Relaxed point defects in Sr3CaO4 (Pm-3m)

Each is one defect in a periodic cell, named by the atoms that it adds and removes. Nearby atoms may have rearranged, and its site needn't be the most stable one. Unless it was free, the lattice is the bulk crystal's, which may come from another functional.

One interstitial Se atom (Ca8O32SeSr24, charge -2), loosely relaxed in r2SCAN:
65
Lattice="10.1637 0 0 0 10.1637 0 0 0 10.1637" pbc="T T T"
Sr 7.775 2.538 0.031
O 7.416 5.034 0.042
Ca 5.046 5.051 0.045
Sr 2.525 7.777 0.039
Sr 2.571 2.562 0.056
O 5.136 2.617 0.061
O 2.596 5.123 0.057
O 5.045 7.377 0.052
Sr 7.43 7.424 0.078
Ca 5.252 0.233 0.234
Ca 0.184 5.216 0.187
Se 0.633 0.491 0.511
Sr 7.771 0.032 2.54
Sr 0.058 2.522 2.524
O 7.633 7.637 2.544
Sr 0.034 7.782 2.524
Sr 2.577 0.054 2.568
O 5.135 0.06 2.617
O 2.628 2.619 2.622
Sr 5.142 2.619 2.618
O 7.675 2.566 2.564
O 0.06 5.126 2.601
Sr 2.599 5.141 2.604
O 5.126 5.124 2.646
Sr 7.68 5.091 2.568
O 2.569 7.676 2.576
Sr 5.088 7.658 2.562
O 10.072 10.093 3.182
O 7.407 0.045 5.036
Ca 0.045 5.043 5.041
O 0.037 7.408 5.037
Ca 5.048 0.041 5.052
O 2.598 0.056 5.123
O 0.061 2.602 5.127
Sr 2.601 2.606 5.143
Sr 7.68 2.566 5.089
O 5.126 2.652 5.125
O 2.624 5.123 5.124
Ca 5.13 5.146 5.146
O 7.604 5.109 5.108
O 5.103 7.609 5.112
Sr 2.561 7.666 5.096
Sr 7.673 7.679 5.07
Ca 0.194 0.192 5.221
O 5.044 0.055 7.376
Sr 7.428 0.081 7.423
O 0.036 5.035 7.411
Sr 0.062 7.427 7.429
O 10.031 10.055 7.379
O 7.633 2.547 7.637
O 5.103 5.114 7.607
O 2.524 7.634 7.635
O 2.566 2.575 7.677
Sr 5.086 2.564 7.661
Sr 2.563 5.095 7.67
Sr 7.668 5.074 7.673
Sr 5.051 7.698 7.698
O 7.681 7.701 7.699
Sr 2.529 0.037 7.774
Sr 0.032 2.527 7.781
Ca 9.298 9.302 9.3
O 3.261 10.033 10.03
O 10.084 3.167 10.098
O 10.03 7.377 10.051
O 7.398 10.061 10.057

One interstitial Se atom (Ca8O32SeSr24), loosely relaxed in r2SCAN:
65
Lattice="10.1637 0 0 0 10.1637 0 0 0 10.1637" pbc="T T T"
Ca 5.117 0.052 0.037
O 5.068 2.601 0.012
Sr 7.654 2.584 0.003
O 2.546 5.139 0.041
Ca 5.042 5.069 0.022
O 7.424 5.073 0
Sr 7.481 7.489 0.021
O 5.027 7.594 0.009
Sr 2.488 2.552 0.081
Ca 0.084 5.14 0.06
Sr 2.514 7.71 0.08
Se 1.007 0.103 1.169
O 5.249 0.024 2.49
Sr 7.654 0.026 2.512
Sr 0.066 2.602 2.502
Sr 5.157 2.613 2.543
O 7.693 2.57 2.538
Sr 7.668 5.094 2.541
O 7.686 7.638 2.527
Sr 0.072 7.675 2.526
O 0.045 5.143 2.553
Sr 2.594 5.109 2.583
O 5.126 5.111 2.576
O 2.644 7.637 2.643
Sr 5.14 7.611 2.555
O 2.659 2.593 2.661
Sr 2.963 0.042 2.922
O 10.061 0.057 2.878
Ca 0.033 5.067 5.049
O 0.015 7.603 5.026
O 7.529 0.023 5.053
Ca 0.056 0.057 5.133
O 5.101 2.543 5.094
O 0.019 2.609 5.067
Sr 7.653 2.575 5.067
O 2.582 5.113 5.122
Ca 5.11 5.096 5.104
O 7.576 5.107 5.081
Sr 2.564 7.614 5.135
Sr 7.642 7.636 5.063
O 5.1 7.679 5.095
O 2.536 0.027 5.228
Ca 5.167 0.028 5.18
Sr 2.556 2.612 5.157
O 0.003 5.075 7.43
O 10.111 10.162 7.446
O 5.061 0.024 7.528
Sr 7.483 0.062 7.479
Sr 0.027 7.484 7.474
Sr 0.007 2.591 7.646
O 7.62 2.556 7.618
O 5.082 5.109 7.574
Sr 7.624 5.086 7.627
Sr 5.061 7.634 7.644
Sr 2.529 0.024 7.658
O 2.54 2.567 7.692
Sr 5.066 2.581 7.653
Sr 2.547 5.091 7.673
O 2.529 7.638 7.679
O 7.663 7.705 7.657
Ca 9.505 9.593 9.48
O 10.029 7.452 10.016
O 2.844 0.05 10.074
O 10.1 2.945 10.092
O 7.464 10.153 10.09

One interstitial Se atom (Ca8O32SeSr24, charge +2), relaxed in r2SCAN:
65
Lattice="10.1637 0 0 0 10.1637 0 0 0 10.1637" pbc="T T T"
O 2.477 0.023 0.047
Ca 5.131 0.016 0.02
Sr 7.631 2.529 0.023
O 0.03 2.608 0.029
O 5.129 2.553 0.036
O 7.592 5.032 0.024
Ca 0.017 5.108 0.014
O 2.576 5.131 0.036
Ca 5.1 5.094 0.03
Sr 2.525 7.613 0.026
O 5.031 7.618 0.024
Sr 2.715 2.726 0.072
Sr 7.458 7.454 0.078
Se 0.758 0.778 0.75
O 0.046 0.019 2.45
O 5.131 0.032 2.547
Sr 7.625 0.022 2.528
Sr 0.028 7.611 2.526
Sr 5.164 2.597 2.6
O 7.726 2.554 2.561
O 0.036 5.129 2.572
O 5.127 5.123 2.566
Sr 7.644 5.092 2.582
Sr 2.601 5.156 2.602
Sr 5.095 7.642 2.582
O 2.563 7.718 2.563
O 7.655 7.651 2.557
Sr 2.718 0.068 2.719
O 2.655 2.642 2.652
Sr 0.075 2.723 2.713
O 7.616 0.022 5.031
O 0.023 7.62 5.031
Ca 0.026 0.015 5.133
O 2.551 0.033 5.131
Ca 5.101 0.026 5.096
O 0.035 2.549 5.128
O 5.125 2.549 5.126
Sr 7.646 2.577 5.094
Ca 0.033 5.092 5.096
O 2.565 5.123 5.127
Ca 5.125 5.117 5.122
O 7.648 5.111 5.114
Sr 2.579 7.644 5.095
Sr 7.641 7.64 5.084
O 5.113 7.661 5.114
Sr 2.598 2.596 5.161
O 10.119 10.119 7.424
Sr 7.457 0.072 7.459
Sr 0.079 7.454 7.458
Sr 2.526 0.022 7.627
O 5.03 0.021 7.607
Sr 0.027 2.53 7.632
Sr 5.096 2.577 7.647
O 0.023 5.033 7.588
Sr 2.582 5.092 7.645
O 5.113 5.111 7.643
Sr 7.64 5.079 7.641
Sr 5.087 7.639 7.642
O 2.564 2.555 7.723
O 7.653 2.551 7.65
O 2.558 7.652 7.655
O 7.755 7.75 7.755
Ca 9.394 9.384 9.393
O 10.121 7.419 10.12
O 7.426 10.12 10.122

One interstitial Se atom (Ca8O32SeSr24, charge +4), loosely relaxed in r2SCAN:
65
Lattice="10.1637 0 0 0 10.1637 0 0 0 10.1637" pbc="T T T"
Ca 5.177 0.03 0.03
O 5.177 2.564 0.022
Sr 7.638 2.556 0.002
O 7.643 5.053 0.024
Ca 0.024 5.196 0.024
O 2.537 5.177 0.023
Sr 7.508 7.51 0.025
Sr 2.559 7.642 0.004
O 5.053 7.632 0.025
O 2.56 0.192 0.189
O 0.189 2.464 0.185
Se 0.976 0.929 0.947
O 1.992 1.972 1.981
O 0.188 0.189 2.503
Sr 5.188 2.548 2.547
O 0.024 5.17 2.548
Sr 2.548 5.188 2.546
O 7.658 7.657 2.544
O 5.18 0.023 2.561
Sr 7.639 0.004 2.554
O 7.594 2.553 2.552
O 5.059 5.058 2.555
Sr 7.603 5.142 2.567
Sr 0.004 7.637 2.556
O 2.552 7.589 2.554
Sr 5.146 7.596 2.568
Sr 9.944 2.825 2.823
Sr 2.843 9.931 2.845
O 7.643 0.024 5.05
O 5.059 2.557 5.057
Sr 7.601 2.568 5.143
O 2.551 5.058 5.058
Ca 5.079 5.079 5.078
O 7.671 5.087 5.086
O 0.025 7.642 5.051
Sr 2.568 7.596 5.147
Sr 7.632 7.63 5.096
O 5.087 7.673 5.086
Ca 0.025 0.024 5.191
O 2.547 0.023 5.18
Sr 2.548 2.547 5.19
O 0.023 2.56 5.169
Ca 10.162 5.148 5.151
Ca 5.157 10.162 5.157
Sr 7.506 0.024 7.506
Sr 0.022 7.511 7.509
O 10.144 10.145 7.516
Sr 2.558 0.005 7.641
O 5.052 0.024 7.633
Sr 0.003 2.556 7.635
O 2.553 2.556 7.592
Sr 5.146 2.568 7.597
O 0.023 5.052 7.645
Sr 2.566 5.148 7.598
Sr 7.63 5.095 7.63
Sr 5.095 7.629 7.631
O 7.659 2.543 7.657
O 5.085 5.085 7.673
O 2.542 7.66 7.659
O 7.691 7.693 7.694
Ca 9.563 9.584 9.575
Sr 2.836 2.839 9.938
O 10.144 7.523 10.143
O 7.504 10.146 10.143
Ca 5.158 5.153 10.162

One interstitial Se atom (Ca8O32SeSr24, charge -1, atomic moments summing to 0.7 μB), loosely relaxed in r2SCAN:
65
Lattice="10.1637 0 0 0 10.1637 0 0 0 10.1637" pbc="T T T"
Sr 2.613 2.648 0.05
O 5.134 2.605 0.048
Sr 7.701 2.586 0.024
Ca 5.063 5.086 0.047
O 7.432 5.065 0.03
O 2.576 5.152 0.043
O 5.046 7.468 0.039
Sr 2.531 7.713 0.04
Ca 0.113 5.173 0.138
Sr 7.449 7.446 0.082
Ca 5.262 0.162 0.163
Se 1.03 0.328 0.417
Sr 0.072 2.465 2.469
Sr 0.037 7.771 2.523
O 5.14 0.047 2.604
Sr 7.696 0.026 2.585
O 2.63 2.611 2.617
Sr 5.141 2.611 2.606
O 7.673 2.561 2.557
O 0.039 5.121 2.581
Sr 2.563 5.131 2.602
O 5.109 5.122 2.607
Sr 7.677 5.081 2.573
Sr 5.091 7.644 2.581
O 7.635 7.634 2.555
O 2.573 7.674 2.584
Sr 2.647 0.047 2.686
O 10.055 10.161 3.063
Ca 0.032 5.045 5.036
O 0.022 7.457 5.04
Ca 5.071 0.045 5.095
O 7.433 0.034 5.069
O 0.038 2.586 5.119
Sr 2.561 2.603 5.136
O 5.107 2.607 5.122
Sr 7.675 2.576 5.077
O 2.602 5.119 5.121
Ca 5.116 5.121 5.122
O 7.589 5.111 5.107
Sr 2.554 7.643 5.101
O 5.094 7.605 5.117
Sr 7.653 7.659 5.074
O 2.577 0.04 5.161
Ca 0.112 0.136 5.18
Sr 7.446 0.089 7.448
O 0.019 5.043 7.442
O 10.031 10.095 7.398
O 5.048 0.039 7.464
Sr 0.054 7.448 7.45
O 7.63 2.562 7.633
O 5.093 5.117 7.599
O 2.532 7.644 7.648
Sr 2.524 0.037 7.707
O 2.562 2.578 7.679
Sr 5.083 2.58 7.651
Sr 2.554 5.097 7.652
Sr 7.648 5.08 7.654
Sr 5.066 7.668 7.668
O 7.689 7.73 7.722
Sr 0.027 2.538 7.754
Ca 9.331 9.366 9.356
O 10.074 3.047 10.149
O 10.02 7.388 10.072
O 3.193 10.114 10.081
O 7.472 10.157 10.15

One interstitial Se atom (Ca8O32SeSr24, charge +1, atomic moments summing to 0.8 μB), loosely relaxed in r2SCAN:
65
Lattice="10.1637 0 0 0 10.1637 0 0 0 10.1637" pbc="T T T"
Ca 5.123 0.014 0.028
Sr 7.637 2.513 0.034
O 5.134 2.577 0.037
O 7.616 5.02 0.02
Ca 0.056 5.126 0.032
O 2.587 5.081 0.022
Ca 5.076 5.059 0.026
O 5.064 7.494 0.013
Sr 7.475 7.455 0.042
Sr 2.569 7.651 0.008
Sr 2.644 2.549 0.068
Se 0.265 0.993 0.975
Sr 7.647 0.038 2.518
Sr 2.644 0.071 2.542
O 0.028 5.211 2.546
Sr 0.02 7.646 2.529
O 2.555 7.7 2.545
O 7.642 7.661 2.533
O 5.138 0.034 2.572
Sr 5.14 2.589 2.591
O 7.719 2.583 2.581
O 5.12 5.115 2.567
Sr 7.622 5.114 2.574
Sr 2.611 5.156 2.566
Sr 5.086 7.649 2.566
O 2.622 2.648 2.651
O 0.041 10.156 2.741
Sr 0.064 2.888 2.896
O 7.599 0.017 5.021
O 0.027 7.583 5.048
Ca 0.056 0.031 5.125
O 2.568 0.015 5.076
Ca 5.072 0.027 5.059
O 5.125 2.579 5.117
Sr 7.628 2.568 5.112
O 2.521 5.102 5.109
Ca 5.119 5.113 5.111
O 7.668 5.103 5.107
Sr 2.589 7.642 5.074
O 5.115 7.593 5.097
Sr 7.64 7.643 5.063
O 0.034 2.555 5.216
Sr 2.618 2.56 5.158
Ca 0.049 5.158 5.16
O 10.146 10.114 7.443
O 5.06 0.01 7.479
Sr 7.473 0.042 7.459
Sr 0.08 7.469 7.471
Sr 0.023 2.522 7.649
O 0.024 5.044 7.579
O 5.114 5.094 7.585
Sr 7.636 5.065 7.647
O 2.558 7.632 7.629
Sr 5.083 7.629 7.633
Sr 2.567 0.013 7.65
O 2.558 2.549 7.701
O 7.644 2.534 7.66
Sr 5.088 2.56 7.655
Sr 2.587 5.077 7.651
O 7.741 7.7 7.702
Ca 9.475 9.423 9.423
O 10.15 7.444 10.119
O 2.885 10.137 10.135
O 7.435 10.062 10.066
O 0.038 2.746 10.156

One interstitial Se atom (Ca8O32SeSr24, charge +3, atomic moments summing to 0.8 μB), loosely relaxed in r2SCAN:
65
Lattice="10.1637 0 0 0 10.1637 0 0 0 10.1637" pbc="T T T"
Ca 5.171 0.02 0.019
O 5.137 2.547 0.036
Sr 7.615 2.538 0.023
Sr 2.736 2.734 0.048
O 7.618 5.029 0.035
Ca 0.024 5.144 0.024
O 2.558 5.135 0.034
Ca 5.099 5.097 0.034
Sr 2.537 7.608 0.026
O 5.032 7.636 0.035
O 2.367 0.099 0.111
O 0.098 2.456 0.096
Sr 7.441 7.435 0.122
Se 0.648 0.684 0.64
O 0.112 0.099 2.35
O 5.134 0.028 2.538
Sr 7.613 0.026 2.54
O 5.119 5.113 2.549
Sr 0.029 7.607 2.537
O 2.575 2.572 2.575
Sr 5.15 2.589 2.598
O 7.717 2.553 2.555
O 0.034 5.134 2.554
Sr 2.598 5.148 2.597
Sr 7.637 5.092 2.599
Sr 5.094 7.634 2.598
O 2.557 7.713 2.556
O 7.664 7.661 2.576
Sr 2.727 0.047 2.728
Sr 0.049 2.731 2.733
O 7.63 0.029 5.033
O 0.035 7.637 5.031
O 2.543 0.03 5.135
Ca 5.096 0.034 5.094
O 0.036 2.545 5.135
O 5.121 2.546 5.121
Sr 2.598 2.59 5.149
Sr 7.642 2.589 5.091
Ca 0.036 5.095 5.097
O 2.552 5.115 5.119
Ca 5.133 5.131 5.13
O 7.657 5.117 5.124
Sr 2.597 7.636 5.092
Sr 7.653 7.646 5.098
O 5.124 7.666 5.124
Ca 0.021 0.019 5.172
Sr 7.442 0.122 7.443
Sr 0.122 7.434 7.441
O 10.143 10.14 7.437
Sr 2.54 0.025 7.614
O 5.033 0.029 7.622
Sr 0.025 2.538 7.614
Sr 5.093 2.59 7.642
O 0.035 5.029 7.612
Sr 2.599 5.09 7.638
O 2.556 2.553 7.716
O 7.66 2.576 7.658
O 5.125 5.118 7.651
Sr 7.651 5.099 7.652
Sr 5.1 7.646 7.653
O 2.576 7.66 7.662
O 7.809 7.808 7.808
Ca 9.284 9.271 9.283
O 10.142 7.42 10.142
O 7.438 10.14 10.143
